Relaxed structures from a DFT study of the Si adatom on Si/Ta-terminated C40 TaSi2(11-20)

They can include metastable forms and reference structures, such as a clean host or a free molecule. Learned potentials proposed many of the starting structures, and made any amorphous part.

The clean face (24 Si and 12 Ta atoms), relaxed in r2SCAN with the first 12 atoms held:
36
Lattice="6.5569 0 0 0 8.2733 0 0 0 23" pbc="T T F"
Ta 5.464 0 6.5
Si 5.464 2.826 6.5
Si 5.464 5.447 6.5
Si 3.278 3.481 7.635
Si 1.093 4.792 7.635
Ta 1.093 2.068 7.694
Ta 3.278 6.205 7.694
Si 3.278 0.655 7.753
Si 1.093 7.618 7.753
Si 5.464 1.311 8.888
Ta 5.464 4.137 8.888
Si 5.464 6.963 8.888
Si 1.087 0.658 9.974
Si 3.284 7.615 9.974
Ta 3.283 2.072 10.079
Si 1.106 3.473 10.077
Si 3.265 4.801 10.077
Ta 1.089 6.201 10.079
Ta 5.464 0 11.308
Si 5.455 2.825 11.308
Si 5.473 5.449 11.308
Si 3.273 3.49 12.389
Si 1.098 4.784 12.389
Si 3.274 0.645 12.505
Ta 1.112 2.069 12.454
Ta 3.26 6.204 12.454
Si 1.097 7.628 12.505
Ta 5.464 4.137 13.656
Si 5.512 1.378 13.762
Si 5.416 6.895 13.762
Ta 3.213 2.082 14.671
Ta 1.159 6.192 14.671
Si 1.097 0.596 14.776
Si 3.274 7.678 14.776
Si 1.125 3.476 14.858
Si 3.247 4.797 14.858

A slab (48 Si and 24 Ta atoms), relaxed in r2SCAN with the first 24 atoms held:
72
Lattice="6.5569 -8.2733 0 6.5569 8.2733 0 0 0 23" pbc="T T F"
Si 5.464 -5.447 6.5
Si 5.464 -2.826 6.5
Ta 5.464 0 6.5
Ta 12.021 0 6.5
Si 5.464 2.826 6.5
Si 5.464 5.447 6.5
Si 7.65 -3.481 7.635
Si 3.278 3.481 7.635
Si 9.835 3.481 7.635
Si 7.65 4.792 7.635
Ta 7.65 -6.205 7.694
Ta 3.278 -2.068 7.694
Ta 9.835 -2.068 7.694
Ta 7.65 2.068 7.694
Si 1.093 -0.655 7.753
Si 7.65 -0.655 7.753
Si 3.278 0.655 7.753
Si 9.835 0.655 7.753
Ta 5.464 -4.137 8.888
Si 5.464 -1.311 8.888
Si 12.021 -1.311 8.888
Si 5.464 1.311 8.888
Si 12.021 1.311 8.888
Ta 5.464 4.137 8.888
Si 3.284 -0.658 9.975
Si 9.841 -0.658 9.975
Si 1.088 0.658 9.975
Si 7.645 0.658 9.975
Si 7.663 -4.8 10.076
Si 3.265 -3.474 10.076
Si 9.822 -3.474 10.076
Ta 7.645 -2.072 10.078
Ta 3.283 2.072 10.078
Ta 9.84 2.072 10.078
Si 7.664 3.474 10.076
Ta 7.646 6.201 10.078
Si 5.456 -5.448 11.307
Si 5.473 -2.826 11.307
Ta 5.464 0 11.308
Ta 12.021 0 11.308
Si 5.456 2.826 11.307
Si 5.473 5.448 11.307
Si 7.655 -3.49 12.387
Si 3.273 3.49 12.387
Si 9.83 3.49 12.387
Si 7.655 4.783 12.387
Ta 7.67 -6.203 12.453
Ta 3.258 -2.07 12.453
Ta 9.815 -2.07 12.453
Si 1.096 -0.645 12.505
Si 7.653 -0.645 12.505
Si 3.275 0.646 12.505
Si 9.832 0.645 12.505
Ta 7.67 2.07 12.453
Ta 5.464 -4.137 13.657
Ta 5.464 4.137 13.657
Si 5.511 -6.895 13.757
Si 5.417 -1.378 13.757
Si 11.974 -1.378 13.757
Si 5.511 1.378 13.757
Ta 7.715 -2.081 14.67
Ta 3.213 2.081 14.67
Ta 9.77 2.081 14.67
Ta 7.715 6.193 14.67
Si 3.275 -0.598 14.772
Si 9.832 -0.598 14.772
Si 1.097 0.598 14.772
Si 7.654 0.598 14.772
Si 7.682 -4.798 14.856
Si 3.246 -3.475 14.856
Si 9.803 -3.475 14.856
Si 7.682 3.475 14.856

A slab (49 Si and 24 Ta atoms), relaxed in r2SCAN with the first 24 atoms held:
73
Lattice="6.5569 -8.2733 0 6.5569 8.2733 0 0 0 23" pbc="T T F"
Si 5.464 -5.447 6.5
Si 5.464 -2.826 6.5
Ta 5.464 0 6.5
Ta 12.021 0 6.5
Si 5.464 2.826 6.5
Si 5.464 5.447 6.5
Si 7.65 -3.481 7.635
Si 3.278 3.481 7.635
Si 9.835 3.481 7.635
Si 7.65 4.792 7.635
Ta 7.65 -6.205 7.694
Ta 3.278 -2.068 7.694
Ta 9.835 -2.068 7.694
Ta 7.65 2.068 7.694
Si 1.093 -0.655 7.753
Si 7.65 -0.655 7.753
Si 3.278 0.655 7.753
Si 9.835 0.655 7.753
Ta 5.464 -4.137 8.888
Si 5.464 -1.311 8.888
Si 12.021 -1.311 8.888
Si 5.464 1.311 8.888
Si 12.021 1.311 8.888
Ta 5.464 4.137 8.888
Si 3.274 -0.664 9.969
Si 9.839 -0.66 9.979
Si 1.086 0.66 9.976
Si 7.646 0.66 9.974
Si 7.664 -4.804 10.076
Si 3.268 -3.472 10.08
Si 9.822 -3.473 10.08
Ta 7.645 -2.072 10.083
Ta 3.287 2.072 10.088
Ta 9.841 2.072 10.087
Si 7.669 3.475 10.072
Ta 7.641 6.201 10.079
Si 5.459 -5.449 11.31
Si 5.474 -2.834 11.308
Ta 5.461 -0.027 11.272
Ta 12.017 0.002 11.316
Si 5.474 2.852 11.281
Si 5.467 5.454 11.303
Ta 7.665 -6.211 12.446
Si 7.669 -3.49 12.39
Si 3.284 3.481 12.412
Si 9.842 3.499 12.395
Si 7.653 4.794 12.379
Ta 3.26 -2.07 12.452
Ta 9.816 -2.057 12.451
Si 1.082 -0.65 12.521
Si 7.639 -0.641 12.513
Si 3.254 0.638 12.493
Si 9.832 0.654 12.515
Ta 7.675 2.089 12.473
Si 5.435 1.301 13.512
Ta 5.487 -4.136 13.665
Ta 5.487 4.129 13.685
Si 5.523 -6.891 13.785
Si 5.411 -1.402 13.793
Si 11.972 -1.389 13.781
Ta 7.714 -2.082 14.669
Ta 3.301 2.073 14.724
Ta 9.792 2.094 14.672
Ta 7.725 6.183 14.667
Si 9.805 -3.452 14.844
Si 3.283 -0.618 14.795
Si 9.847 -0.579 14.801
Si 1.117 0.592 14.792
Si 7.608 0.629 14.83
Si 7.712 -4.806 14.864
Si 3.295 -3.447 14.869
Si 7.692 3.491 14.92
Si 5.702 2.077 15.721

A slab (49 Si and 24 Ta atoms), relaxed in r2SCAN with the first 24 atoms held:
73
Lattice="6.5569 -8.2733 0 6.5569 8.2733 0 0 0 23" pbc="T T F"
Si 5.464 -5.447 6.5
Si 5.464 -2.826 6.5
Ta 5.464 0 6.5
Ta 12.021 0 6.5
Si 5.464 2.826 6.5
Si 5.464 5.447 6.5
Si 7.65 -3.481 7.635
Si 3.278 3.481 7.635
Si 9.835 3.481 7.635
Si 7.65 4.792 7.635
Ta 7.65 -6.205 7.694
Ta 3.278 -2.068 7.694
Ta 9.835 -2.068 7.694
Ta 7.65 2.068 7.694
Si 1.093 -0.655 7.753
Si 7.65 -0.655 7.753
Si 3.278 0.655 7.753
Si 9.835 0.655 7.753
Ta 5.464 -4.137 8.888
Si 5.464 -1.311 8.888
Si 12.021 -1.311 8.888
Si 5.464 1.311 8.888
Si 12.021 1.311 8.888
Ta 5.464 4.137 8.888
Si 3.284 -0.658 9.976
Si 9.84 -0.661 9.975
Si 1.091 0.66 9.976
Si 7.646 0.658 9.976
Si 7.66 -4.796 10.083
Si 3.266 -3.472 10.072
Si 9.818 -3.469 10.075
Ta 7.643 -2.067 10.089
Ta 3.281 2.076 10.076
Ta 9.84 2.071 10.073
Si 7.665 3.477 10.077
Ta 7.643 6.199 10.079
Si 5.457 -5.448 11.302
Si 5.477 -2.826 11.319
Ta 5.466 -0.007 11.307
Ta 12.021 0.001 11.301
Si 5.454 2.819 11.306
Si 5.462 5.453 11.31
Si 7.651 -3.502 12.387
Ta 3.257 -2.066 12.442
Si 3.275 3.487 12.38
Si 9.829 3.501 12.372
Si 7.651 4.787 12.389
Ta 7.672 -6.21 12.451
Ta 9.81 -2.073 12.497
Si 1.091 -0.652 12.508
Si 7.662 -0.624 12.514
Si 3.279 0.638 12.507
Si 9.84 0.659 12.486
Ta 7.675 2.072 12.452
Ta 5.449 -4.158 13.654
Ta 5.465 4.137 13.654
Si 5.504 -6.919 13.756
Si 5.403 -1.406 13.785
Si 11.979 -1.378 13.75
Si 5.514 1.386 13.774
Ta 7.721 -2.066 14.696
Ta 3.205 2.078 14.66
Ta 9.786 2.118 14.651
Ta 7.706 6.193 14.682
Si 7.654 -4.801 14.838
Si 3.239 -3.459 14.849
Si 3.276 -0.609 14.769
Si 1.1 0.595 14.779
Si 7.662 0.613 14.764
Si 9.83 -3.523 14.939
Si 9.932 -0.518 14.87
Si 7.674 3.468 14.863
Si 9.309 -1.905 16.686

A slab (49 Si and 24 Ta atoms), relaxed in r2SCAN with the first 24 atoms held:
73
Lattice="6.5569 -8.2733 0 6.5569 8.2733 0 0 0 23" pbc="T T F"
Si 5.464 -5.447 6.5
Si 5.464 -2.826 6.5
Ta 5.464 0 6.5
Ta 12.021 0 6.5
Si 5.464 2.826 6.5
Si 5.464 5.447 6.5
Si 7.65 -3.481 7.635
Si 3.278 3.481 7.635
Si 9.835 3.481 7.635
Si 7.65 4.792 7.635
Ta 7.65 -6.205 7.694
Ta 3.278 -2.068 7.694
Ta 9.835 -2.068 7.694
Ta 7.65 2.068 7.694
Si 1.093 -0.655 7.753
Si 7.65 -0.655 7.753
Si 3.278 0.655 7.753
Si 9.835 0.655 7.753
Ta 5.464 -4.137 8.888
Si 5.464 -1.311 8.888
Si 12.021 -1.311 8.888
Si 5.464 1.311 8.888
Si 12.021 1.311 8.888
Ta 5.464 4.137 8.888
Si 3.284 -0.657 9.974
Si 9.843 -0.659 9.977
Si 1.091 0.661 9.976
Si 7.645 0.659 9.976
Si 7.659 -4.798 10.077
Si 3.265 -3.469 10.081
Si 9.818 -3.47 10.068
Ta 7.644 -2.07 10.079
Ta 3.28 2.078 10.066
Ta 9.838 2.076 10.081
Si 7.664 3.477 10.088
Ta 7.645 6.205 10.087
Si 5.452 -5.447 11.312
Si 5.473 -2.83 11.308
Ta 5.468 -0.014 11.305
Ta 12.026 0.005 11.303
Si 5.464 2.801 11.277
Si 5.476 5.438 11.294
Ta 7.667 -6.196 12.445
Si 7.661 -3.481 12.399
Ta 3.268 -2.055 12.437
Si 3.261 3.485 12.357
Si 9.82 3.503 12.391
Si 7.639 4.804 12.443
Ta 9.84 -2.072 12.453
Si 7.663 -0.652 12.511
Si 1.099 -0.638 12.503
Si 3.274 0.644 12.503
Si 9.831 0.65 12.504
Ta 7.661 2.079 12.48
Ta 5.465 -4.138 13.659
Si 12.009 -1.339 13.722
Si 5.498 1.336 13.721
Ta 5.427 4.075 13.655
Si 5.517 -6.888 13.786
Si 5.42 -1.388 13.764
Ta 7.719 -2.077 14.691
Ta 3.235 2.102 14.653
Ta 9.759 2.086 14.674
Ta 7.71 6.222 14.726
Si 9.809 -3.455 14.841
Si 3.256 -3.441 14.832
Si 3.307 -0.567 14.792
Si 9.852 -0.601 14.767
Si 1.115 0.639 14.779
Si 7.657 0.579 14.774
Si 7.675 -4.811 14.861
Si 7.685 3.506 14.937
Si 6.042 4.836 16.127

A slab (49 Si and 24 Ta atoms), relaxed in r2SCAN with the first 24 atoms held:
73
Lattice="6.5569 -8.2733 0 6.5569 8.2733 0 0 0 23" pbc="T T F"
Si 5.464 -5.447 6.5
Si 5.464 -2.826 6.5
Ta 5.464 0 6.5
Ta 12.021 0 6.5
Si 5.464 2.826 6.5
Si 5.464 5.447 6.5
Si 7.65 -3.481 7.635
Si 3.278 3.481 7.635
Si 9.835 3.481 7.635
Si 7.65 4.792 7.635
Ta 7.65 -6.205 7.694
Ta 3.278 -2.068 7.694
Ta 9.835 -2.068 7.694
Ta 7.65 2.068 7.694
Si 1.093 -0.655 7.753
Si 7.65 -0.655 7.753
Si 3.278 0.655 7.753
Si 9.835 0.655 7.753
Ta 5.464 -4.137 8.888
Si 5.464 -1.311 8.888
Si 12.021 -1.311 8.888
Si 5.464 1.311 8.888
Si 12.021 1.311 8.888
Ta 5.464 4.137 8.888
Si 3.276 -0.661 9.968
Si 9.842 -0.658 9.982
Si 1.087 0.658 9.982
Si 7.652 0.661 9.968
Si 7.663 -4.803 10.08
Si 3.261 -3.475 10.073
Si 9.822 -3.47 10.08
Ta 7.646 -2.072 10.086
Ta 3.282 2.072 10.086
Ta 9.847 2.069 10.083
Si 7.668 3.475 10.073
Ta 7.639 6.204 10.083
Si 5.462 -5.452 11.319
Si 5.468 -2.849 11.278
Ta 5.464 0 11.254
Ta 12.021 0 11.336
Si 5.46 2.849 11.278
Si 5.466 5.452 11.32
Si 7.656 -3.492 12.395
Ta 3.269 -2.078 12.442
Ta 7.659 2.078 12.442
Si 3.272 3.492 12.395
Si 9.834 3.484 12.392
Si 7.652 4.79 12.392
Ta 7.684 -6.217 12.473
Ta 9.801 -2.057 12.474
Si 1.101 -0.656 12.532
Si 7.621 -0.647 12.51
Si 3.307 0.647 12.51
Si 9.828 0.656 12.532
Ta 5.468 -4.128 13.66
Si 5.428 -1.404 13.655
Si 5.5 1.404 13.654
Ta 5.46 4.128 13.659
Si 5.522 -6.905 13.799
Si 11.963 -1.369 13.799
Ta 7.66 -2.077 14.704
Si 3.228 -0.646 14.748
Si 7.7 0.646 14.748
Ta 3.268 2.077 14.704
Ta 9.783 2.099 14.68
Ta 7.703 6.175 14.68
Si 9.826 -0.613 14.84
Si 1.102 0.613 14.84
Si 7.7 -4.808 14.856
Si 3.246 -3.476 14.866
Si 9.785 -3.466 14.856
Si 7.683 3.476 14.866
Si 5.464 0 15.669

A slab (49 Si and 24 Ta atoms), relaxed in r2SCAN with the first 24 atoms held:
73
Lattice="6.5569 -8.2733 0 6.5569 8.2733 0 0 0 23" pbc="T T F"
Si 5.464 -5.447 6.5
Si 5.464 -2.826 6.5
Ta 5.464 0 6.5
Ta 12.021 0 6.5
Si 5.464 2.826 6.5
Si 5.464 5.447 6.5
Si 7.65 -3.481 7.635
Si 3.278 3.481 7.635
Si 9.835 3.481 7.635
Si 7.65 4.792 7.635
Ta 7.65 -6.205 7.694
Ta 3.278 -2.068 7.694
Ta 9.835 -2.068 7.694
Ta 7.65 2.068 7.694
Si 1.093 -0.655 7.753
Si 7.65 -0.655 7.753
Si 3.278 0.655 7.753
Si 9.835 0.655 7.753
Ta 5.464 -4.137 8.888
Si 5.464 -1.311 8.888
Si 12.021 -1.311 8.888
Si 5.464 1.311 8.888
Si 12.021 1.311 8.888
Ta 5.464 4.137 8.888
Si 3.282 -0.657 9.975
Si 9.842 -0.661 9.97
Si 1.089 0.657 9.975
Si 7.643 0.661 9.97
Si 7.661 -4.796 10.088
Si 3.267 -3.478 10.088
Si 9.818 -3.474 10.065
Ta 7.646 -2.07 10.085
Ta 3.28 2.075 10.074
Ta 9.839 2.07 10.085
Si 7.667 3.474 10.065
Ta 7.648 6.199 10.074
Si 5.454 -5.444 11.32
Si 5.474 -2.83 11.321
Ta 5.465 -0.005 11.308
Ta 12.02 0.005 11.308
Si 5.457 2.832 11.295
Si 5.471 5.442 11.295
Si 7.651 -3.48 12.419
Ta 9.818 -2.07 12.44
Ta 7.667 2.07 12.44
Si 3.266 3.497 12.377
Si 9.834 3.48 12.419
Si 7.662 4.777 12.377
Ta 7.67 -6.201 12.47
Ta 3.259 -2.072 12.469
Si 7.651 -0.671 12.499
Si 1.103 -0.633 12.502
Si 3.268 0.633 12.502
Si 9.835 0.672 12.499
Ta 5.464 4.136 13.637
Ta 5.464 -4.137 13.671
Si 5.44 1.404 13.709
Si 5.488 6.869 13.709
Si 5.49 -6.879 13.79
Si 5.438 -1.394 13.789
Si 10.014 -0.602 14.619
Si 7.471 0.602 14.619
Ta 3.174 2.09 14.663
Ta 7.754 6.183 14.662
Ta 7.776 -2.017 14.754
Si 3.292 -0.584 14.794
Si 1.08 0.584 14.794
Ta 9.708 2.017 14.753
Si 7.661 -4.763 14.873
Si 3.267 -3.511 14.873
Si 9.812 -3.511 14.858
Si 7.673 3.511 14.858
Si 8.743 0.002 16.459

A slab (49 Si and 24 Ta atoms), relaxed in r2SCAN with the first 24 atoms held:
73
Lattice="6.5569 -8.2733 0 6.5569 8.2733 0 0 0 23" pbc="T T F"
Si 5.464 -5.447 6.5
Si 5.464 -2.826 6.5
Ta 5.464 0 6.5
Ta 12.021 0 6.5
Si 5.464 2.826 6.5
Si 5.464 5.447 6.5
Si 7.65 -3.481 7.635
Si 3.278 3.481 7.635
Si 9.835 3.481 7.635
Si 7.65 4.792 7.635
Ta 7.65 -6.205 7.694
Ta 3.278 -2.068 7.694
Ta 9.835 -2.068 7.694
Ta 7.65 2.068 7.694
Si 1.093 -0.655 7.753
Si 7.65 -0.655 7.753
Si 3.278 0.655 7.753
Si 9.835 0.655 7.753
Ta 5.464 -4.137 8.888
Si 5.464 -1.311 8.888
Si 12.021 -1.311 8.888
Si 5.464 1.311 8.888
Si 12.021 1.311 8.888
Ta 5.464 4.137 8.888
Si 3.285 -0.66 9.976
Si 9.839 -0.661 9.974
Si 1.097 0.664 9.969
Si 7.646 0.66 9.979
Si 7.66 -4.801 10.081
Si 3.264 -3.469 10.076
Si 9.816 -3.475 10.071
Ta 7.644 -2.072 10.087
Ta 3.287 2.072 10.079
Ta 9.84 2.072 10.083
Si 7.663 3.474 10.08
Ta 7.641 6.201 10.088
Si 5.454 -5.44 11.308
Si 5.468 -2.824 11.31
Ta 5.468 -0.002 11.316
Ta 12.024 0.027 11.272
Si 5.461 2.819 11.303
Si 5.454 5.421 11.281
Si 7.643 -3.499 12.395
Ta 3.263 -2.062 12.446
Si 3.275 3.48 12.378
Si 9.816 3.491 12.39
Si 7.644 4.793 12.413
Ta 7.668 -6.204 12.453
Ta 9.811 -2.088 12.472
Si 7.653 -0.654 12.515
Si 1.117 -0.639 12.493
Si 3.288 0.649 12.52
Si 9.845 0.641 12.512
Ta 7.669 2.058 12.452
Si 12.05 -1.3 13.512
Ta 5.44 -4.138 13.665
Ta 5.44 4.145 13.685
Si 5.517 -6.872 13.794
Si 5.405 -1.382 13.785
Si 5.513 1.389 13.781
Ta 7.692 -2.093 14.672
Ta 3.202 2.09 14.666
Ta 9.771 2.082 14.669
Ta 7.626 6.199 14.725
Si 3.253 -0.593 14.792
Si 9.877 -0.63 14.829
Si 1.088 0.618 14.797
Si 7.638 0.579 14.803
Si 7.679 3.453 14.844
Si 7.633 -4.826 14.87
Si 3.216 -3.467 14.864
Si 9.792 -3.49 14.918
Si 5.223 6.196 15.721

A slab (49 Si and 24 Ta atoms), relaxed in r2SCAN with the first 24 atoms held:
73
Lattice="6.5569 -8.2733 0 6.5569 8.2733 0 0 0 23" pbc="T T F"
Si 5.464 -5.447 6.5
Si 5.464 -2.826 6.5
Ta 5.464 0 6.5
Ta 12.021 0 6.5
Si 5.464 2.826 6.5
Si 5.464 5.447 6.5
Si 7.65 -3.481 7.635
Si 3.278 3.481 7.635
Si 9.835 3.481 7.635
Si 7.65 4.792 7.635
Ta 7.65 -6.205 7.694
Ta 3.278 -2.068 7.694
Ta 9.835 -2.068 7.694
Ta 7.65 2.068 7.694
Si 1.093 -0.655 7.753
Si 7.65 -0.655 7.753
Si 3.278 0.655 7.753
Si 9.835 0.655 7.753
Ta 5.464 -4.137 8.888
Si 5.464 -1.311 8.888
Si 12.021 -1.311 8.888
Si 5.464 1.311 8.888
Si 12.021 1.311 8.888
Ta 5.464 4.137 8.888
Si 3.282 -0.657 9.975
Si 9.842 -0.661 9.97
Si 1.089 0.657 9.975
Si 7.643 0.661 9.97
Si 7.661 -4.795 10.088
Si 3.267 -3.478 10.088
Si 9.818 -3.474 10.065
Ta 7.646 -2.07 10.085
Ta 3.28 2.074 10.074
Ta 9.839 2.07 10.085
Si 7.668 3.474 10.065
Ta 7.648 6.199 10.073
Si 5.454 -5.443 11.321
Si 5.474 -2.83 11.32
Ta 5.465 -0.005 11.308
Ta 12.02 0.005 11.308
Si 5.457 2.831 11.295
Si 5.471 5.442 11.295
Si 7.651 -3.48 12.419
Ta 9.818 -2.07 12.44
Ta 7.667 2.07 12.439
Si 3.266 3.497 12.377
Si 9.834 3.48 12.419
Si 7.662 4.776 12.377
Ta 7.67 -6.201 12.47
Ta 3.259 -2.072 12.47
Si 7.651 -0.672 12.499
Si 1.103 -0.633 12.502
Si 3.268 0.633 12.502
Si 9.835 0.672 12.499
Ta 5.464 4.137 13.637
Ta 5.464 -4.137 13.671
Si 5.44 1.404 13.709
Si 5.488 6.869 13.709
Si 5.49 -6.879 13.79
Si 5.438 -1.395 13.79
Si 10.014 -0.602 14.619
Si 7.471 0.602 14.619
Ta 3.174 2.09 14.663
Ta 7.754 6.183 14.662
Ta 7.776 -2.017 14.753
Si 3.292 -0.584 14.794
Si 1.08 0.584 14.794
Ta 9.709 2.017 14.753
Si 7.661 -4.762 14.873
Si 3.267 -3.511 14.873
Si 9.812 -3.511 14.858
Si 7.674 3.511 14.857
Si 8.742 0 16.459

A slab (49 Si and 24 Ta atoms), relaxed in r2SCAN with the first 24 atoms held:
73
Lattice="6.5569 -8.2733 0 6.5569 8.2733 0 0 0 23" pbc="T T F"
Si 5.464 -5.447 6.5
Si 5.464 -2.826 6.5
Ta 5.464 0 6.5
Ta 12.021 0 6.5
Si 5.464 2.826 6.5
Si 5.464 5.447 6.5
Si 7.65 -3.481 7.635
Si 3.278 3.481 7.635
Si 9.835 3.481 7.635
Si 7.65 4.792 7.635
Ta 7.65 -6.205 7.694
Ta 3.278 -2.068 7.694
Ta 9.835 -2.068 7.694
Ta 7.65 2.068 7.694
Si 1.093 -0.655 7.753
Si 7.65 -0.655 7.753
Si 3.278 0.655 7.753
Si 9.835 0.655 7.753
Ta 5.464 -4.137 8.888
Si 5.464 -1.311 8.888
Si 12.021 -1.311 8.888
Si 5.464 1.311 8.888
Si 12.021 1.311 8.888
Ta 5.464 4.137 8.888
Si 3.29 -0.652 9.984
Si 9.835 -0.657 9.967
Si 1.093 0.657 9.967
Si 7.638 0.652 9.985
Si 7.664 -4.8 10.069
Si 3.266 -3.472 10.078
Si 9.821 -3.474 10.069
Ta 7.646 -2.074 10.088
Ta 3.282 2.073 10.088
Ta 9.835 2.071 10.072
Si 7.662 3.472 10.078
Ta 7.65 6.202 10.072
Si 5.455 -5.441 11.293
Si 5.467 -2.816 11.303
Ta 5.464 0 11.331
Ta 12.021 0 11.286
Si 5.461 2.817 11.303
Si 5.473 5.442 11.294
Ta 7.679 -6.21 12.427
Si 7.646 -3.497 12.413
Ta 9.806 -2.064 12.428
Si 3.281 3.497 12.414
Si 9.81 3.484 12.373
Si 7.675 4.788 12.373
Ta 3.263 -2.051 12.479
Si 7.645 -0.657 12.547
Si 1.098 -0.641 12.48
Si 9.829 0.641 12.481
Si 3.283 0.656 12.547
Ta 7.665 2.051 12.478
Ta 5.399 -4.135 13.628
Ta 5.529 4.135 13.628
Si 5.484 -6.895 13.726
Si 12 -1.379 13.726
Si 5.459 -1.396 13.8
Si 5.469 1.396 13.8
Ta 9.753 2.07 14.66
Ta 7.731 6.203 14.659
Si 7.342 -5.094 14.848
Si 10.142 -3.182 14.848
Ta 7.793 -2.184 14.759
Si 9.885 -0.567 14.763
Si 3.307 -0.539 14.803
Si 7.621 0.539 14.803
Si 1.042 0.566 14.761
Ta 3.134 2.184 14.759
Si 3.236 -3.49 14.881
Si 7.691 3.489 14.88
Si 8.742 -4.137 16.447
